Relaxed point defects in CoOs3Si4 (Im-3m)

Each is one defect in a periodic cell, named by the atoms that it adds and removes. Nearby atoms may have rearranged, and its site needn't be the most stable one. Unless it was free, the lattice is the bulk crystal's, which may come from another functional.

Sb in place of one Co atom (Co7Os24SbSi32, net moment 7.6 μB), relaxed in r2SCAN:
64
Lattice="5.8198 5.8198 -5.8198 5.8198 5.8198 5.8198 5.8198 -5.8198 5.8198" pbc="T T T"
Si 4.238 4.236 -4.233
Co 2.915 2.913 -2.908
Os 5.824 2.905 -2.901
Os 5.824 5.822 -2.915
Si 1.591 1.589 -1.585
Si 4.382 1.439 -1.435
Si 7.265 1.438 -1.435
Si 4.387 4.386 -1.44
Si 7.26 4.385 -1.44
Si 7.26 7.259 -1.441
Sb 0.004 0.002 0.002
Os 2.908 0.003 0.002
Co 5.821 0.002 0.001
Os 8.736 0.002 0.001
Os 2.922 2.92 0.001
Os 5.824 2.913 0.001
Os 8.726 2.919 0.002
Co 5.824 5.822 0.001
Os 8.733 5.822 0.002
Os 8.725 8.724 0.001
Si 4.382 -1.434 1.438
Si 7.264 -1.435 1.437
Si 4.382 1.439 1.438
Si 7.265 1.439 1.438
Si 4.388 4.387 1.443
Si 7.26 4.385 1.443
Si 10.207 4.38 1.437
Si 7.26 7.258 1.443
Si 10.207 7.263 1.437
Si 1.591 -1.584 1.588
Si 1.591 1.589 1.588
Si 10.058 1.588 1.587
Co 2.915 -2.907 2.912
Os 5.824 -2.9 2.904
Os 2.921 0.002 2.919
Os 5.824 0.002 2.912
Os 8.726 0.002 2.919
Co 2.914 2.912 2.911
Os 5.824 2.904 2.904
Co 8.735 2.913 2.912
Os 11.644 2.92 2.919
Os 5.823 5.822 2.917
Os 8.741 5.822 2.904
Os 11.643 5.822 2.911
Si 4.238 -4.232 4.236
Si 4.238 4.236 4.235
Si 7.41 4.236 4.235
Si 4.387 -1.44 4.385
Si 7.26 -1.44 4.385
Si 4.388 1.443 4.386
Si 7.26 1.444 4.384
Si 10.207 1.438 4.379
Si 10.202 4.386 4.385
Si 13.084 4.386 4.385
Os 5.824 -2.914 5.821
Co 5.824 0.001 5.821
Os 8.733 0.002 5.821
Os 5.823 2.917 5.821
Os 8.741 2.905 5.821
Os 11.643 2.911 5.821
Si 7.26 -1.44 7.258
Si 7.26 1.444 7.258
Si 10.207 1.438 7.263
Os 8.726 0.002 8.723

Sb in place of one Os atom (Co8Os23SbSi32, net moment 8.6 μB), relaxed in r2SCAN:
64
Lattice="5.8198 5.8198 -5.8198 5.8198 5.8198 5.8198 5.8198 -5.8198 5.8198" pbc="T T T"
Co 2.91 2.91 -2.91
Os 5.82 2.91 -2.91
Os 5.82 5.79 -2.91
Os 8.724 5.829 -2.91
Si 4.359 1.476 -1.454
Si 7.28 1.476 -1.454
Si 4.359 4.344 -1.454
Si 7.28 4.344 -1.454
Si 7.284 7.163 -1.343
Os 2.91 0 0
Co 5.82 0.029 0.029
Os 8.73 0 0
Os 5.82 2.91 0.006
Os 8.735 2.91 0.009
Co 5.82 5.79 0.029
Os 8.73 5.82 0
Si 1.464 1.343 1.343
Si 10.175 1.343 1.343
Si 10.175 4.477 1.343
Si 4.359 -1.454 1.476
Si 7.28 -1.454 1.476
Si 4.354 1.475 1.475
Si 7.286 1.475 1.475
Si 4.354 4.345 1.475
Si 7.286 4.345 1.475
Si 7.28 7.274 1.476
Si 10.179 7.295 1.454
Si 10.179 10.164 1.454
Co 2.91 -2.91 2.91
Os 5.82 -2.91 2.91
Os 5.82 0.006 2.91
Os 8.735 0.009 2.91
Os 5.82 2.91 2.91
Co 8.746 2.91 2.91
Sb 11.64 2.91 2.91
Co 14.533 2.91 2.91
Os 5.82 5.814 2.91
Os 8.735 5.811 2.91
Os 11.64 5.85 2.91
Os 14.544 5.811 2.91
Si 4.359 -1.454 4.344
Si 7.28 -1.454 4.344
Si 4.354 1.475 4.345
Si 7.286 1.475 4.345
Si 4.354 4.345 4.345
Si 7.286 4.345 4.345
Si 7.28 7.274 4.344
Si 10.175 1.343 4.477
Si 10.175 4.477 4.477
Si 13.104 4.477 4.477
Os 5.82 -2.91 5.79
Os 8.724 -2.91 5.829
Co 5.82 0.029 5.79
Os 8.73 0 5.82
Os 5.82 2.91 5.814
Os 8.735 2.91 5.811
Os 11.64 2.91 5.85
Os 14.544 2.91 5.811
Co 5.82 5.79 5.79
Si 7.284 -1.343 7.163
Si 7.28 1.476 7.274
Si 10.179 1.454 7.295
Si 7.28 4.344 7.274
Si 10.179 1.454 10.164

Sb in place of one Si atom (Co8Os24SbSi31, net moment 6.8 μB), relaxed in r2SCAN:
64
Lattice="5.8198 5.8198 -5.8198 5.8198 5.8198 5.8198 5.8198 -5.8198 5.8198" pbc="T T T"
Os 5.777 5.777 -2.841
Si 4.365 4.365 -1.455
Si 7.275 4.351 -1.441
Si 7.257 7.257 -1.391
Os 2.952 2.952 -0.069
Os 8.723 0 0
Os 5.83 2.909 -0.002
Os 8.72 2.912 0.001
Co 5.817 5.817 0.021
Os 8.729 5.818 0.01
Os 8.729 8.729 0.007
Si 4.429 1.437 1.437
Sb 1.455 1.455 1.455
Si 7.275 1.455 1.455
Si 10.121 1.473 1.473
Si 4.365 4.365 1.46
Si 7.273 4.365 1.457
Si 10.171 4.379 1.455
Si 7.275 7.275 1.455
Si 10.185 7.277 1.453
Si 10.185 10.185 1.45
Os 5.83 -0.002 2.909
Os 8.72 0.001 2.912
Os 5.827 2.909 2.909
Co 8.709 2.913 2.913
Os 5.82 5.82 2.903
Os 8.732 5.82 2.9
Os 11.637 5.83 2.909
Co 8.733 8.733 2.889
Os 11.64 8.72 2.912
Os 2.952 -0.069 2.952
Co 2.951 2.951 2.951
Os 11.571 2.952 2.952
Si 7.293 7.293 4.301
Si 4.365 -1.455 4.365
Si 7.275 -1.441 4.351
Si 4.365 1.46 4.365
Si 7.273 1.457 4.365
Si 10.171 1.455 4.379
Si 4.365 4.365 4.365
Si 7.27 4.365 4.365
Si 10.185 4.365 4.365
Si 13.099 4.365 4.365
Si 10.198 7.275 4.351
Si 13.097 7.273 4.365
Os 5.777 -2.841 5.777
Co 5.817 0.021 5.817
Os 8.729 0.01 5.818
Os 5.82 2.903 5.82
Os 8.732 2.9 5.82
Os 11.637 2.909 5.83
Co 5.778 5.778 5.778
Os 8.799 5.777 5.777
Co 11.66 5.817 5.817
Si 7.257 -1.391 7.257
Si 7.275 1.455 7.275
Si 10.185 1.453 7.277
Si 7.293 4.301 7.293
Si 10.198 4.351 7.275
Si 13.097 4.365 7.273
Os 8.729 0.007 8.729
Co 8.733 2.889 8.733
Os 11.64 2.912 8.72
Si 10.185 1.45 10.185
